Relaxed structures from a DFT study of a vacancy of Ge in Ge (Fd-3m); at the measured lattice

They can include metastable forms, forms that only their symmetry keeps from distorting, and reference structures, such as a clean host or a free molecule. Many lattices were held, and may come from another functional. Learned potentials proposed many of the starting structures, and made any amorphous part.

A supercell with the defect (215 Ge atoms, charge -2, net moment 2 μB), relaxed in HSE06:
215
Lattice="-16.9712 0.0001 0 -0.0001 16.9732 0 0 0 -16.9735" pbc="T T T"
Ge -16.266 0.707 -16.263
Ge -10.606 0.708 -16.264
Ge -4.945 0.707 -16.261
Ge -13.438 3.54 -16.263
Ge -7.775 3.54 -16.262
Ge -16.274 6.378 -16.252
Ge -10.607 6.371 -16.261
Ge -4.942 6.373 -16.254
Ge -13.449 9.203 -16.253
Ge -10.608 12.021 -16.264
Ge -4.936 12.013 -16.251
Ge -13.438 14.849 -16.263
Ge -7.774 14.85 -16.264
Ge -2.113 14.839 -16.253
Ge -2.121 3.555 -16.248
Ge -7.76 9.194 -16.248
Ge -2.121 9.195 -16.238
Ge -16.266 12.021 -16.25
Ge -12.021 2.125 -14.849
Ge -6.357 2.127 -14.847
Ge -0.707 2.126 -14.848
Ge -14.851 4.959 -14.849
Ge -9.187 4.958 -14.847
Ge -3.523 4.989 -14.816
Ge -12.028 7.785 -14.849
Ge -6.325 7.793 -14.816
Ge -0.692 7.798 -14.812
Ge -14.879 10.591 -14.823
Ge -9.189 10.608 -14.848
Ge -3.517 10.623 -14.812
Ge -12.025 13.432 -14.846
Ge -6.356 13.435 -14.849
Ge -0.725 13.408 -14.823
Ge -14.855 16.262 -14.846
Ge -9.189 16.266 -14.85
Ge -3.531 16.26 -14.849
Ge -13.438 0.707 -13.435
Ge -7.774 0.708 -13.434
Ge -2.12 0.705 -13.431
Ge -16.27 3.546 -13.431
Ge -10.606 3.541 -13.434
Ge -4.945 3.549 -13.431
Ge -13.45 6.379 -13.428
Ge -7.766 6.371 -13.431
Ge -2.145 6.444 -13.364
Ge -10.61 9.195 -13.431
Ge -4.872 9.17 -13.364
Ge -16.347 9.275 -13.355
Ge -2.04 11.94 -13.355
Ge -13.452 12.021 -13.436
Ge -7.769 12.017 -13.431
Ge -16.267 14.836 -13.435
Ge -10.608 14.849 -13.435
Ge -4.936 14.837 -13.427
Ge -14.854 2.126 -12.023
Ge -9.186 2.129 -12.02
Ge -3.528 2.131 -12.019
Ge -12.026 4.96 -12.024
Ge -6.339 4.976 -12.011
Ge -0.706 4.98 -12.025
Ge -14.89 7.798 -12.038
Ge -9.184 7.788 -12.019
Ge -12.033 10.607 -12.021
Ge -6.335 10.61 -12.025
Ge -14.88 13.409 -12.005
Ge -9.188 13.433 -12.023
Ge -3.517 13.397 -12.037
Ge -12.025 16.262 -12.019
Ge -6.355 16.261 -12.024
Ge -0.709 16.254 -12.02
Ge -3.327 7.989 -11.784
Ge -0.995 10.32 -11.735
Ge -16.346 11.94 -10.689
Ge -16.27 0.705 -10.609
Ge -10.606 0.708 -10.612
Ge -4.944 0.707 -10.608
Ge -7.767 3.549 -10.612
Ge -13.455 3.556 -10.609
Ge -2.124 3.56 -10.606
Ge -16.339 6.444 -10.585
Ge -10.607 6.371 -10.608
Ge -4.891 6.424 -10.646
Ge -13.464 9.195 -10.61
Ge -7.755 9.191 -10.606
Ge -4.87 11.948 -10.585
Ge -10.61 12.017 -10.61
Ge -13.449 14.838 -10.617
Ge -7.759 14.833 -10.608
Ge -2.12 14.823 -10.609
Ge -0.947 7.991 -9.402
Ge -3.324 10.368 -9.403
Ge -12.028 2.13 -9.197
Ge -6.359 2.127 -9.196
Ge -0.711 2.131 -9.202
Ge -14.886 4.99 -9.207
Ge -9.188 4.957 -9.196
Ge -3.539 4.982 -9.191
Ge -12.03 7.79 -9.204
Ge -6.333 7.777 -9.191
Ge -14.89 10.623 -9.212
Ge -9.183 10.604 -9.201
Ge -12.027 13.435 -9.198
Ge -6.325 13.401 -9.207
Ge -0.692 13.397 -9.212
Ge -14.853 16.26 -9.198
Ge -9.184 16.259 -9.197
Ge -3.525 16.258 -9.203
Ge -16.337 9.171 -7.857
Ge -2.145 11.95 -7.857
Ge -13.441 0.707 -7.785
Ge -7.774 0.706 -7.784
Ge -2.121 0.707 -7.785
Ge -16.271 3.549 -7.785
Ge -10.608 3.541 -7.785
Ge -4.942 3.545 -7.787
Ge -13.448 6.373 -7.787
Ge -7.77 6.374 -7.788
Ge -2.083 6.424 -7.839
Ge -10.607 9.194 -7.785
Ge -4.891 9.233 -7.838
Ge -13.45 12.013 -7.792
Ge -7.765 12.016 -7.785
Ge -16.274 14.838 -7.793
Ge -10.607 14.847 -7.785
Ge -4.942 14.839 -7.788
Ge -14.854 2.128 -6.373
Ge -9.191 2.124 -6.37
Ge -3.533 2.127 -6.371
Ge -12.026 4.958 -6.373
Ge -6.359 4.956 -6.37
Ge -0.72 4.976 -6.39
Ge -14.886 7.793 -6.404
Ge -9.187 7.782 -6.371
Ge -3.539 7.777 -6.396
Ge -12.026 10.61 -6.374
Ge -6.339 10.596 -6.389
Ge -0.706 10.611 -6.394
Ge -14.852 13.435 -6.372
Ge -9.187 13.433 -6.372
Ge -3.522 13.402 -6.404
Ge -12.021 16.266 -6.37
Ge -6.357 16.261 -6.372
Ge -0.705 16.261 -6.375
Ge -16.267 0.709 -4.955
Ge -10.607 0.708 -4.954
Ge -4.945 0.706 -4.955
Ge -13.439 3.54 -4.954
Ge -7.775 3.54 -4.954
Ge -2.118 3.548 -4.962
Ge -16.271 6.371 -4.964
Ge -10.608 6.37 -4.955
Ge -4.942 6.374 -4.959
Ge -13.454 9.194 -4.969
Ge -7.767 9.197 -4.962
Ge -2.124 9.191 -4.974
Ge -16.269 12.017 -4.96
Ge -10.605 12.02 -4.955
Ge -4.945 12.016 -4.964
Ge -7.775 14.848 -4.954
Ge -2.122 14.833 -4.969
Ge -13.438 14.85 -4.955
Ge -12.022 2.125 -3.539
Ge -6.359 2.124 -3.539
Ge -0.71 2.128 -3.542
Ge -14.855 4.959 -3.541
Ge -9.191 4.955 -3.539
Ge -3.533 4.956 -3.541
Ge -12.028 7.783 -3.544
Ge -6.358 7.782 -3.541
Ge -0.711 7.787 -3.545
Ge -14.853 10.609 -3.54
Ge -9.186 10.606 -3.543
Ge -3.528 10.604 -3.545
Ge -12.021 13.435 -3.539
Ge -6.357 13.433 -3.542
Ge -0.707 13.433 -3.54
Ge -14.852 16.266 -3.539
Ge -9.19 16.266 -3.539
Ge -3.532 16.259 -3.544
Ge -13.437 0.708 -2.122
Ge -7.775 0.708 -2.121
Ge -2.117 0.708 -2.122
Ge -16.267 3.541 -2.122
Ge -10.607 3.54 -2.122
Ge -4.945 3.54 -2.12
Ge -13.441 6.371 -2.121
Ge -7.774 6.37 -2.12
Ge -2.122 6.37 -2.121
Ge -16.27 9.195 -2.119
Ge -10.606 9.199 -2.122
Ge -4.945 9.194 -2.121
Ge -13.438 12.021 -2.12
Ge -7.774 12.02 -2.122
Ge -2.12 12.017 -2.119
Ge -16.265 14.85 -2.12
Ge -4.944 14.846 -2.121
Ge -10.607 14.85 -2.122
Ge -14.852 2.125 -0.707
Ge -9.19 2.124 -0.706
Ge -3.533 2.13 -0.7
Ge -12.021 4.956 -0.708
Ge -6.357 4.957 -0.702
Ge -0.706 4.96 -0.702
Ge -14.853 7.784 -0.701
Ge -9.184 7.782 -0.701
Ge -3.526 7.789 -0.699
Ge -12.025 10.605 -0.703
Ge -6.355 10.61 -0.703
Ge -0.709 10.606 -0.694
Ge -14.855 13.432 -0.703
Ge -9.19 13.436 -0.707
Ge -3.531 13.434 -0.701
Ge -12.022 16.265 -0.706
Ge -6.359 16.266 -0.707
Ge -0.711 16.262 -0.703

A supercell with the defect (215 Ge atoms, charge -2), relaxed in HSE06:
215
Lattice="-16.9712 0.0001 0 -0.0001 16.9732 0 0 0 -16.9735" pbc="T T T"
Ge -16.262 0.693 -16.283
Ge -10.603 0.705 -16.264
Ge -4.944 0.71 -16.261
Ge -13.432 3.537 -16.271
Ge -7.771 3.543 -16.261
Ge -16.268 6.374 -16.255
Ge -10.6 6.372 -16.264
Ge -13.447 9.201 -16.256
Ge -10.605 12.016 -16.264
Ge -13.437 14.841 -16.269
Ge -7.772 14.847 -16.259
Ge -2.113 14.834 -16.25
Ge -2.114 3.554 -16.247
Ge -4.928 6.382 -16.237
Ge -7.727 9.194 -16.213
Ge -2.111 9.189 -16.23
Ge -16.267 12.018 -16.246
Ge -4.931 12.003 -16.234
Ge -12.014 2.125 -14.852
Ge -0.703 2.104 -14.866
Ge -14.844 4.949 -14.858
Ge -12.022 7.782 -14.855
Ge -14.849 16.26 -14.856
Ge -3.535 16.258 -14.85
Ge -6.356 2.127 -14.846
Ge -9.178 4.963 -14.847
Ge -3.514 4.983 -14.81
Ge -6.266 7.801 -14.752
Ge -0.674 7.795 -14.81
Ge -14.873 10.588 -14.825
Ge -9.182 10.607 -14.841
Ge -3.492 10.618 -14.789
Ge -12.021 13.428 -14.848
Ge -6.353 13.432 -14.842
Ge -0.722 13.41 -14.812
Ge -9.187 16.264 -14.847
Ge -16.246 3.502 -13.458
Ge -13.423 0.694 -13.442
Ge -7.772 0.709 -13.432
Ge -2.12 0.699 -13.436
Ge -10.597 3.543 -13.434
Ge -4.939 3.545 -13.427
Ge -13.441 6.372 -13.438
Ge -7.756 6.378 -13.419
Ge -2.098 6.407 -13.363
Ge -10.607 9.192 -13.431
Ge -16.337 9.278 -13.353
Ge -13.45 12.02 -13.437
Ge -7.753 12.004 -13.421
Ge -16.262 14.845 -13.44
Ge -10.599 14.838 -13.435
Ge -4.936 14.838 -13.423
Ge -4.781 9.19 -13.259
Ge -2.043 11.956 -13.33
Ge -0.669 4.918 -12.051
Ge -14.881 7.784 -12.055
Ge -14.838 2.105 -12.029
Ge -9.182 2.132 -12.019
Ge -3.528 2.119 -12.018
Ge -12.021 4.959 -12.028
Ge -6.332 4.975 -12.008
Ge -9.18 7.792 -12.012
Ge -12.033 10.604 -12.022
Ge -6.309 10.628 -11.98
Ge -14.877 13.419 -12.014
Ge -9.18 13.425 -12.019
Ge -3.539 13.4 -12.015
Ge -12.015 16.255 -12.02
Ge -6.36 16.259 -12.022
Ge -0.711 16.253 -12.02
Ge -3.218 7.872 -11.688
Ge -0.97 10.336 -11.731
Ge -16.348 11.968 -10.689
Ge -16.267 0.7 -10.611
Ge -10.611 0.716 -10.61
Ge -4.949 0.703 -10.606
Ge -13.447 3.545 -10.617
Ge -2.119 3.547 -10.61
Ge -7.763 3.552 -10.603
Ge -16.305 6.386 -10.62
Ge -10.607 6.372 -10.609
Ge -4.894 6.4 -10.595
Ge -13.467 9.188 -10.62
Ge -7.747 9.192 -10.598
Ge -10.608 12.011 -10.609
Ge -13.447 14.838 -10.617
Ge -2.126 14.829 -10.606
Ge -7.782 14.853 -10.6
Ge -4.897 11.998 -10.513
Ge -1.014 7.874 -9.572
Ge -3.304 10.376 -9.492
Ge -12.03 2.132 -9.198
Ge -6.369 2.115 -9.192
Ge -0.71 2.121 -9.201
Ge -3.55 4.934 -9.17
Ge -14.871 4.966 -9.211
Ge -9.187 4.963 -9.193
Ge -12.031 7.791 -9.207
Ge -6.323 7.797 -9.167
Ge -14.905 10.618 -9.236
Ge -9.179 10.607 -9.196
Ge -12.034 13.425 -9.201
Ge -6.359 13.444 -9.194
Ge -0.713 13.397 -9.2
Ge -14.855 16.257 -9.197
Ge -9.206 16.268 -9.195
Ge -3.533 16.258 -9.196
Ge -16.436 9.177 -7.961
Ge -2.107 6.417 -7.861
Ge -4.875 9.295 -7.861
Ge -2.215 11.965 -7.875
Ge -13.443 0.708 -7.785
Ge -7.791 0.707 -7.776
Ge -2.124 0.704 -7.78
Ge -16.272 3.544 -7.788
Ge -10.615 3.549 -7.785
Ge -4.959 3.516 -7.769
Ge -13.458 6.377 -7.797
Ge -7.767 6.379 -7.785
Ge -10.607 9.194 -7.787
Ge -13.464 12.004 -7.796
Ge -7.772 12.027 -7.775
Ge -16.282 14.838 -7.795
Ge -10.619 14.843 -7.782
Ge -4.961 14.86 -7.77
Ge -14.948 7.798 -6.468
Ge -14.857 2.126 -6.372
Ge -9.2 2.132 -6.366
Ge -3.537 2.115 -6.358
Ge -12.033 4.966 -6.373
Ge -6.362 4.956 -6.366
Ge -0.724 4.98 -6.405
Ge -9.187 7.786 -6.369
Ge -3.552 7.797 -6.426
Ge -12.033 10.606 -6.379
Ge -6.342 10.597 -6.389
Ge -0.755 10.612 -6.44
Ge -14.862 13.43 -6.379
Ge -9.198 13.433 -6.368
Ge -3.532 13.421 -6.398
Ge -12.029 16.265 -6.37
Ge -6.37 16.275 -6.358
Ge -0.71 16.258 -6.37
Ge -16.27 0.708 -4.955
Ge -10.611 0.707 -4.954
Ge -13.441 3.541 -4.957
Ge -2.123 3.554 -4.969
Ge -16.281 6.377 -4.977
Ge -10.611 6.374 -4.956
Ge -4.938 6.384 -4.974
Ge -13.489 9.191 -5.004
Ge -7.769 9.205 -4.961
Ge -2.133 9.189 -4.987
Ge -16.289 11.999 -4.991
Ge -10.615 12.018 -4.951
Ge -4.952 12.024 -4.963
Ge -13.445 14.846 -4.957
Ge -2.134 14.84 -4.962
Ge -4.953 0.707 -4.935
Ge -7.779 3.544 -4.949
Ge -7.782 14.847 -4.947
Ge -14.858 4.964 -3.552
Ge -12.044 7.785 -3.56
Ge -0.717 7.791 -3.552
Ge -14.869 10.604 -3.556
Ge -3.532 10.606 -3.553
Ge -0.716 13.419 -3.557
Ge -12.024 2.124 -3.541
Ge -6.363 2.134 -3.527
Ge -0.712 2.133 -3.546
Ge -9.192 4.96 -3.534
Ge -3.535 4.966 -3.547
Ge -6.356 7.787 -3.547
Ge -9.189 10.605 -3.539
Ge -12.028 13.434 -3.538
Ge -6.359 13.431 -3.535
Ge -14.856 16.262 -3.541
Ge -9.194 16.266 -3.536
Ge -3.536 16.261 -3.529
Ge -13.438 0.704 -2.126
Ge -7.776 0.708 -2.117
Ge -2.119 0.714 -2.119
Ge -16.268 3.545 -2.129
Ge -10.606 3.539 -2.123
Ge -4.943 3.554 -2.115
Ge -13.442 6.372 -2.127
Ge -7.767 6.376 -2.119
Ge -2.121 6.373 -2.123
Ge -16.274 9.192 -2.122
Ge -10.608 9.199 -2.122
Ge -4.941 9.194 -2.122
Ge -13.446 12.015 -2.129
Ge -7.774 12.018 -2.114
Ge -2.123 12.009 -2.121
Ge -16.271 14.835 -2.134
Ge -10.609 14.848 -2.121
Ge -4.946 14.841 -2.11
Ge -14.851 2.124 -0.717
Ge -9.189 2.124 -0.705
Ge -3.532 2.137 -0.698
Ge -12.018 4.956 -0.713
Ge -6.352 4.968 -0.691
Ge -0.704 4.961 -0.706
Ge -14.852 7.784 -0.705
Ge -9.167 7.785 -0.689
Ge -3.521 7.793 -0.696
Ge -12.028 10.603 -0.707
Ge -6.347 10.605 -0.694
Ge -0.709 10.604 -0.693
Ge -14.86 13.425 -0.707
Ge -9.189 13.434 -0.705
Ge -3.529 13.423 -0.693
Ge -0.713 16.25 -0.715
Ge -12.022 16.263 -0.707
Ge -6.36 16.265 -0.702
